Relaxed structures: amorphous Si52Sr39Zn9 oxide

A learned potential made each cell by melting and quenching, and DFT then relaxed it at 0 K.

A cell of the glass, with its volume free (O62Si21Sr16Zn4), relaxed in r2SCAN+rVV10:
103
Lattice="11.2709 0 0 0 11.2709 0 0 0 11.2709" pbc="T T T"
O 10.932 10.454 0.132
O 6.986 3.94 0.152
Si 8.013 7.502 0.168
O 2.922 2.867 0.293
Si 0.453 6.033 0.594
O 8.789 8.8 0.733
O 3.382 0.462 0.872
Si 6.191 2.76 0.915
Sr 9.432 3.988 0.923
O 3.756 7.874 0.892
Sr 8.145 11.149 0.871
Sr 5.517 5.936 1.022
O 0.51 4.568 1.22
O 8.205 6.25 1.184
Zn 10.578 8.943 1.44
Sr 0.724 0.968 1.503
O 5.769 10.76 1.585
Si 3.364 3.663 1.707
O 11.212 7.111 1.685
O 4.987 3.369 1.828
O 7.271 2.124 1.925
O 3.215 5.206 1.871
Si 4.332 11.125 2.103
Si 3.68 8.252 2.483
O 3.414 9.875 2.609
O 2.566 2.831 2.883
O 5.239 7.947 2.902
O 11.044 10.144 2.931
O 10.283 1.383 3.321
O 8.481 10.783 3.322
O 4.344 0.953 3.365
Zn 7.292 3.458 3.393
O 9.521 3.966 3.374
O 2.57 7.618 3.407
O 6.633 5.227 3.494
Sr 1.448 5.487 3.643
Sr 8.897 6.532 3.64
Si 9.974 11.03 3.785
Si 2.985 1.69 4.024
O 1.808 0.661 4.146
Si 9.652 2.608 4.245
Si 5.85 8.157 4.414
Sr 1.612 9.548 4.506
Sr 6.622 0.288 4.597
O 7.418 8.251 4.58
O 8.091 2.281 4.705
O 5.082 9.473 5.034
Si 6.212 5.448 5.074
O 5.311 6.827 5.233
O 3.281 2.5 5.413
O 10.304 10.894 5.392
O 5.355 4.111 5.459
O 2.885 5.165 5.527
O 10.786 5.669 5.53
O 10.412 2.6 5.693
O 7.588 5.647 5.877
Si 3.797 3.969 5.972
O 0.772 7.858 6.234
O 4.784 0.398 6.436
Zn 9.486 1.089 6.455
Si 4.509 10.088 6.513
O 2.914 9.823 6.57
Si 0.217 6.434 6.767
Sr 9.211 4.328 6.9
O 7.725 0.637 7.104
Sr 3.224 7.29 7.178
Sr 10.749 9.489 7.367
Sr 7.143 7.621 7.481
Sr 2.105 0.848 7.59
O 3.937 3.767 7.625
O 5.323 9.304 7.667
O 1.241 5.746 7.787
O 5.256 6.142 7.859
O 10.123 6.711 7.863
O 8.532 9.564 8.149
Sr 5.681 1.571 8.24
O 6.468 3.865 8.323
Si 8.213 11.094 8.47
Si 5.068 4.733 8.552
O 9.707 0.658 8.672
O 0.544 2.288 9.015
O 0.972 10.495 8.965
O 9.347 3.261 9.123
O 3.544 1.125 9.505
Sr 1.976 4.301 9.543
Si 10.156 6.992 9.493
O 3.475 7.927 9.544
Si 10.333 1.984 9.564
O 7.189 0.082 9.686
Zn 7.655 3.715 9.715
O 10.988 8.364 9.696
O 8.593 7.075 9.886
O 4.459 4.683 10.025
Sr 5.243 9.554 10.163
Si 0.537 9.716 10.277
O 10.74 5.838 10.499
Si 2.7 7.801 10.9
Si 3.793 1.574 10.997
O 5.423 1.818 11.094
O 1.823 6.442 11.057
O 6.481 7.802 11.068
O 10.134 1.828 11.17
O 1.757 9.097 11.18

A cell of the glass, with its volume free (O61Si21Sr16Zn3), relaxed in r2SCAN+rVV10:
101
Lattice="11.2754 0 0 0 11.2754 0 0 0 11.2754" pbc="T T T"
O 8.417 2.323 0.135
O 1.828 2.506 0.063
O 4.693 8.995 0.07
Sr 0.828 4.897 0.408
O 10.005 8.875 0.368
O 0.559 0.121 0.573
O 4.747 4.176 0.734
Si 0.786 1.606 1.044
Sr 2.649 10.158 0.994
O 10.783 2.65 1.056
O 7.015 7.891 1.156
O 1.193 8.081 1.2
Si 5.596 8.646 1.377
Si 6.703 0.129 1.516
O 8.53 5.084 1.769
O 6.012 1.516 1.888
O 8.254 0.091 2.009
Sr 6.045 5.761 2.147
O 5.931 10.082 2.202
O 11.017 6.217 2.296
O 4.717 7.786 2.432
O 1.506 1.665 2.53
Sr 8.368 2.523 2.616
Sr 3.974 2.658 2.552
Si 0.604 7.596 2.654
Si 9.616 5.483 2.891
Sr 8.713 9.228 2.902
O 2.941 10.823 3.324
O 5.958 3.705 3.433
O 11.009 8.677 3.376
O 2.367 4.556 3.555
O 1.875 7.218 3.64
O 8.935 6.768 3.669
O 10.045 4.235 3.765
Si 1.958 0.684 3.875
O 0.504 0.148 4.408
Si 2.436 5.884 4.398
Sr 4.687 9.122 4.431
O 2.588 1.829 4.834
O 6.802 5.72 4.773
Si 6.456 4.13 4.862
O 7.23 8.327 4.871
Sr 0.509 3.28 5.008
Si 7.935 6.894 4.979
O 9.611 1.445 5.083
O 3.914 6.209 5.089
O 7.757 3.282 5.245
Si 10.642 0.21 5.591
O 1.391 5.787 5.732
Sr 11.1 8.099 5.684
O 9.837 10.127 5.77
O 5.219 4.054 5.961
Si 8.646 2.272 6.167
O 8.894 6.693 6.239
Si 4.541 5.495 6.423
O 3.516 11.076 6.603
O 7.537 1.262 6.737
O 4.216 8.469 6.76
O 0.209 0.844 6.858
O 6.03 10.371 7.039
Sr 3.948 2.113 7.064
O 9.662 3.067 7.096
Si 1.684 5.436 7.348
Si 4.421 9.94 7.34
O 3.278 5.032 7.366
O 5.614 6.196 7.386
Sr 8.109 8.763 7.435
O 1.215 9.29 7.429
Zn 1.789 11.111 7.584
O 0.761 4.192 7.697
Si 6.863 0.297 7.869
Zn 11.233 2.304 8.183
Sr 9.543 5.261 8.172
O 1.494 6.817 8.191
O 10.365 7.93 8.203
Si 0.619 8.253 8.501
O 5.703 1.125 8.627
O 7.156 4.197 8.597
Si 6.471 5.619 8.714
O 8.008 10.836 8.7
O 2.163 1.451 8.794
O 4.078 9.937 8.917
O 7.505 6.808 9.044
Sr 3.769 7.605 9.352
O 10.464 1.822 9.833
O 3.801 3.242 9.765
O 5.265 5.556 9.861
O 1.045 8.837 10.001
Si 2.865 1.905 10.186
Zn 5.111 10.784 10.242
O 9.957 4.383 10.447
Sr 6.264 2.464 10.557
Si 4.084 4.667 10.629
O 2.829 5.631 10.654
O 11.071 6.706 10.657
Sr 9.266 11.094 10.801
Si 9.824 2.863 10.895
O 3.75 0.827 10.994
Sr 8.7 6.697 11.146
Si 0.095 8.164 11.199
O 6.708 11.199 11.176

A cell of the glass, with its volume free (O61Si21Sr15Zn4), relaxed in r2SCAN+rVV10:
101
Lattice="11.3721 0 0 0 11.3721 0 0 0 11.3721" pbc="T T T"
O 1.774 6.076 0.006
O 6.947 4.479 0.102
O 10.607 6.974 0.085
O 5.801 6.875 0.173
O 2.945 11.086 0.32
Si 5.596 5.207 0.484
Sr 9.591 0.662 0.687
Si 0.365 6.037 0.747
Sr 8.838 8.429 0.719
O 11.1 4.514 0.752
Si 0.251 2.983 1.151
Si 6.209 1.183 1.357
Sr 3.501 7.331 1.362
O 1.511 9.176 1.391
O 6.07 10.901 1.59
O 7.636 1.73 1.804
O 1.718 2.907 1.831
Sr 8.637 4.223 1.755
O 10.301 9.968 1.776
O 4.824 1.827 1.911
O 5.239 5.256 2.116
O 10.459 2.489 2.196
O 0.572 6.378 2.348
O 8.654 6.65 2.492
Si 0.361 9.821 2.457
Sr 3.378 11.144 2.643
O 7.433 8.927 2.713
O 4.793 9.041 2.906
Si 6.163 9.941 2.936
O 0.936 11.196 3.015
Sr 3.497 3.269 3.519
Si 7.813 7.526 3.502
Si 5.951 5.296 3.648
Si 1.097 7.169 3.645
O 2.7 7.206 3.643
O 7.173 4.272 3.71
O 0.383 8.662 3.685
O 6.39 6.847 3.946
Sr 0.42 1.93 4.124
O 6.299 10.857 4.226
O 2.769 1.188 4.635
O 4.719 4.956 4.614
Zn 4.029 8.261 4.608
O 1.59 4.051 4.794
O 8.533 8.014 4.894
O 3.142 9.938 4.986
O 0.598 6.55 5.087
Sr 7.939 2.635 5.23
Si 2.529 11.269 5.552
Si 1.14 5.143 5.854
O 0.905 11.099 5.925
O 5.859 2.333 6.318
Zn 4.03 5.555 6.263
Sr 11.165 8.721 6.263
O 10.308 1.484 6.351
Sr 5.722 11.276 6.406
O 4.359 7.512 6.461
Si 8.317 7.814 6.495
O 11.146 4.61 6.598
O 9.537 6.748 6.828
O 8.544 4.205 6.897
O 6.919 7.143 6.908
O 3.234 0.173 7.021
Si 0.058 0.605 7.038
O 2.214 5.596 6.984
Si 9.765 5.171 7.223
O 8.652 9.193 7.23
O 3.515 2.777 7.512
Si 5.128 3.124 7.508
Si 5.56 7.861 7.485
O 5.202 4.726 7.591
O 1.156 1.596 7.801
O 5.695 9.405 7.8
Si 2.794 1.414 8.011
O 10.954 10.874 8.116
O 6.876 0.259 8.729
O 11.069 8.353 8.762
O 5.869 2.665 8.929
O 9.954 5.145 8.853
Zn 7.857 9.937 8.901
Sr 7.299 4.736 9.038
O 5.43 7.164 9.014
Sr 10.542 2.787 9.085
O 3.288 1.038 9.44
Sr 3.024 6.262 9.384
Si 10.889 9.828 9.412
Zn 10.039 6.917 9.621
Si 6.897 1.586 9.653
O 8.349 2.228 9.898
O 7.979 6.948 9.922
Sr 4.751 10.504 10.025
O 9.465 10.098 10.137
Si 6.519 7.566 10.232
O 0.726 10.224 10.417
O 6.732 9.134 10.466
O 3.002 8.699 10.602
O 6.074 1.21 11.046
O 0.13 2.127 11.149
O 4.277 4.775 11.058
Si 2.04 9.813 11.3
Sr 3.327 2.384 11.362

A cell of the glass, with its volume free (O61Si21Sr16Zn3), relaxed in r2SCAN+rVV10:
101
Lattice="11.4354 0 0 0 11.4354 0 0 0 11.4354" pbc="T T T"
O 1.164 8.817 0.203
Si 10.968 8.802 0.393
Si 2.978 3.617 0.479
O 7.458 6.852 0.504
O 2.381 11.251 0.482
O 1.664 2.705 0.608
Si 2.516 9.653 0.555
O 4.353 2.829 0.771
O 10.614 7.356 0.862
O 7.128 4.242 1.141
O 5.683 10.828 1.128
Si 9.884 11.419 1.095
Si 6.844 0.549 1.161
Sr 5.526 8.106 1.199
O 8.29 11.162 1.31
Sr 9.678 3.531 1.462
O 2.832 4.95 1.466
O 10.623 10.008 1.45
Si 7.393 5.786 1.703
O 0.191 4.955 1.87
O 10.442 1.145 2.013
O 3.103 9.222 2.022
Sr 1.505 1.152 2.431
O 6.809 1.564 2.398
Si 1.613 5.015 2.592
O 8.774 5.606 2.566
Zn 4.416 10.604 2.571
O 6.139 6.169 2.699
Sr 5.386 3.689 2.868
Sr 10.702 6.971 3.266
O 1.89 3.637 3.446
O 3.946 0.805 3.49
O 1.746 6.301 3.511
O 5.187 9.124 3.764
Sr 8.535 0.834 3.998
O 9.723 2.892 3.994
Zn 8.97 4.559 4.254
Sr 2.9 8.133 4.383
O 0.385 8.711 4.519
O 7.098 4.26 4.671
Si 4.825 0.945 4.836
O 6.053 11.313 4.949
O 5.585 2.34 4.969
O 1.696 10.884 4.998
Si 1.909 3.603 5.076
Si 5.852 9.69 5.133
O 1.535 1.989 5.159
Sr 6.67 6.637 5.181
O 9.292 6.129 5.339
O 10.38 10.965 5.303
Si 0.261 10.047 5.35
O 3.456 3.829 5.487
O 7.248 9.037 5.498
Si 6.671 3.235 5.832
Si 2.191 0.722 5.895
O 4.259 6.296 5.904
O 0.837 4.351 5.957
O 3.778 0.788 6.085
Sr 10.508 2.509 6.222
O 4.653 9.491 6.261
O 7.781 2.301 6.499
Si 4.25 4.833 6.525
O 5.735 4.18 6.804
Si 9.347 6.149 6.984
Sr 9.088 9.118 7.044
O 0.54 9.648 6.981
O 1.412 0.667 7.327
O 9.676 4.618 7.535
O 7.908 6.698 7.503
O 10.511 7.154 7.458
Sr 1.154 6.03 7.723
Si 4.524 9.783 7.885
O 3.507 4.666 7.976
Si 1.374 10.588 8.001
O 2.91 10.183 8.189
O 5.496 10.882 8.483
O 4.642 8.316 8.575
O 9.308 10.93 8.584
O 10.26 2.371 8.661
Sr 7.856 1.495 8.868
Si 9.992 3.944 9.045
O 3.384 2.171 9.12
Si 3.93 3.676 9.249
O 0.527 10.886 9.347
O 2.346 7.208 9.472
O 5.512 3.79 9.603
O 11.423 4.555 9.554
Sr 6.944 5.929 9.72
Si 10.355 10.706 9.742
Sr 1.008 2.062 9.804
Si 3.795 7.755 9.878
O 8.722 4.043 10.025
O 2.964 4.331 10.434
O 10.261 9.226 10.406
Sr 4.409 0.374 10.47
O 4.797 6.817 10.693
O 10.17 0.375 10.949
O 3.63 9.149 10.868
O 6.772 1.313 11.137
Sr 0.975 6.086 11.178
Zn 6.152 3.196 11.326

A cell of the glass, with its volume free (O59Si20Sr15Zn4), relaxed in r2SCAN+rVV10:
98
Lattice="11.1777 0 0 0 11.1777 0 0 0 11.1777" pbc="T T T"
O 3.523 0.888 0.08
Si 4.935 8.861 0.062
Sr 8.877 9.391 0.088
Si 3.428 2.552 0.23
O 9.657 4.341 0.168
Si 6.342 6.459 0.186
O 10.228 6.916 0.254
O 7.384 0.233 0.378
Sr 1.566 8.326 0.428
O 7.135 2.966 0.789
O 7.806 6.168 0.837
Si 9.363 5.724 1.036
O 1.568 5.819 1.087
O 5.171 6.137 1.203
O 11.029 9.841 1.274
Si 7.497 1.513 1.354
O 4.243 2.902 1.528
O 0.716 1.149 1.639
O 4.898 9.429 1.56
Sr 0.582 3.535 1.945
O 9.024 1.451 1.98
Si 0.476 10.906 2.3
O 9.695 5.399 2.53
Si 2.099 6.127 2.569
O 2.839 7.527 2.586
Sr 4.117 0.575 2.681
O 6.521 1.278 2.686
Sr 5.852 4.387 2.754
Zn 4.652 8.013 2.976
O 1.905 10.419 2.984
O 2.807 4.759 3.101
Si 9.623 1.242 3.487
O 10.614 11.089 3.596
O 0.866 6.232 3.678
O 2.624 2.224 3.762
O 5.963 6.845 3.831
O 10.415 2.541 3.954
Si 6.977 1.495 4.279
Si 3.068 3.663 4.308
O 8.396 0.614 4.408
O 3.838 9.325 4.36
O 7.436 3.032 4.466
Si 2.278 9.742 4.463
O 0.948 8.741 4.661
O 4.593 3.927 4.764
Sr 9.346 4.714 4.754
Si 0.828 7.156 4.999
Sr 9.086 9.124 5.068
O 5.853 0.887 5.208
Si 6.246 6.887 5.415
Sr 1.032 1.654 5.451
O 2.162 3.95 5.673
O 2.186 10.739 5.724
O 10.649 6.796 5.776
O 6.771 8.361 5.932
O 7.255 5.747 6.005
O 2.112 6.892 5.989
O 4.792 6.617 6.265
Sr 4.9 10.227 6.392
Zn 3.984 4.554 6.556
O 10.232 3.351 6.797
Sr 7.199 3.231 6.931
Si 3.397 7.103 7.03
O 9.803 9.964 7.017
Sr 0.817 5.135 7.332
O 4.817 3.148 7.477
O 3.47 8.587 7.558
O 8.928 1.215 7.736
O 0.447 1.21 7.796
Si 10.306 2.121 7.841
Sr 1.03 9.672 7.777
O 3.158 5.806 8.013
Si 9.039 10.754 8.193
Sr 7.023 7.446 8.3
O 7.494 10.226 8.449
O 3.942 0.844 8.646
Si 4.781 2.265 8.775
O 8.148 4.157 9.044
O 6.325 1.933 9.141
O 10.442 5.461 9.178
O 9.054 7.769 9.323
O 10.384 2.808 9.375
O 0.617 7.674 9.361
O 9.895 10.724 9.571
Si 9.58 4.177 9.726
Si 10.393 7.027 9.747
Zn 6.705 0.16 9.789
O 2.167 10.359 9.857
O 6.089 5.625 9.991
Si 3.573 11.069 9.955
O 4.257 3.137 10.057
O 4.954 10.18 10.158
Zn 6.705 3.717 10.29
Sr 0.518 0.969 10.45
Sr 3.409 5.561 10.541
O 3.757 7.937 10.725
O 6.406 8.096 10.931
O 1.947 3.072 11.116

A cell of the glass, with its volume free (O62Si21Sr16Zn4), relaxed in r2SCAN+rVV10:
103
Lattice="11.4054 0 0 0 11.4054 0 0 0 11.4054" pbc="T T T"
O 3.446 4.944 0.234
O 8.604 8.721 0.222
Si 7.3 9.727 0.182
Si 11.189 6.569 0.339
O 10.491 5.129 0.439
Sr 2.365 9.007 0.473
Sr 9.609 0.926 0.595
O 6.036 2.562 0.597
O 8.629 3.069 0.73
O 1.395 6.516 0.675
O 6.074 8.841 0.758
O 7.497 11.083 0.971
Sr 2.296 2.723 1.147
O 10.513 7.557 1.48
O 0.157 1.679 1.64
Si 8.89 7.881 1.643
Zn 8.979 4.748 1.651
O 4.171 7.509 1.745
O 8.041 6.54 1.763
O 11.256 10.482 1.829
Si 5.756 3.12 2.149
Si 5.119 8.716 2.131
O 4.263 10.168 2.097
O 5.93 4.722 2.187
O 2.156 0.254 2.508
Si 0.513 0.402 2.501
O 4.31 2.645 2.631
Sr 3.498 5.381 2.643
O 8.837 8.947 2.855
Zn 10.8 9.053 2.989
O 6.906 2.35 3.11
O 1.554 4.006 3.143
Si 3.146 10.577 3.232
O 2.196 9.212 3.325
O 5.905 8.672 3.523
Sr 7.279 10.826 3.534
O 8.761 4.317 3.586
O 11.324 0.493 4.045
O 0.174 7.687 4.03
Si 7.954 3.037 4.21
Sr 6.736 6.217 4.23
O 8.989 1.732 4.494
O 2.704 6.936 4.538
Si 1.625 8.185 4.509
Si 1.379 3.436 4.623
O 3.693 11.004 4.649
O 11.153 3.1 4.902
Sr 10.511 5.656 4.892
Si 10.538 1.591 5.019
O 4.127 4.812 5.03
O 2.194 2.162 5.102
Sr 4.602 2.272 5.18
O 6.393 0.285 5.53
O 7.1 3.515 5.481
O 1.498 4.804 5.608
Si 2.924 5.669 5.634
O 8.624 7.037 5.57
O 1.623 8.918 5.911
Sr 4.355 8.995 6.071
Sr 1.749 11.387 6.168
O 5.746 7.102 6.391
O 10.818 0.943 6.466
Si 6.482 0.267 7.11
O 3.019 6.352 7.071
Si 8.785 7.041 7.156
O 10.279 6.582 7.555
O 6.169 10.074 7.569
O 7.986 0.481 7.756
O 5.532 1.333 7.84
O 7.637 6.029 7.84
Si 6.026 6.537 7.844
O 3.054 3.066 7.869
Sr 6.817 3.58 7.911
O 3.056 9.843 7.897
O 8.38 8.529 7.963
Zn 11.06 1.682 8.175
Sr 1.507 7.692 8.303
O 9.247 2.755 8.402
Zn 3.279 4.879 8.375
O 5.199 5.345 8.52
O 1.996 0.675 8.554
Si 6.947 9.089 8.582
Si 8.668 1.342 8.945
Si 2.279 2.275 9.043
O 6.054 7.792 8.961
O 0.719 2.778 9.234
Si 2.431 10.573 9.183
Sr 10.642 4.77 9.33
O 9.87 0.468 9.589
O 1.718 5.366 9.587
Sr 10.147 9.352 9.645
O 1.067 9.783 9.64
O 7.188 9.963 9.953
O 7.543 1.746 10.101
Sr 5.085 0.858 10.312
O 7.121 4.386 10.323
O 11.015 7.224 10.289
O 3.124 2.19 10.397
O 3.226 7.326 10.361
O 3.393 10.656 10.466
Si 2.489 5.991 10.881
Si 7.365 3.07 11.154
Sr 5.609 6.17 11.251
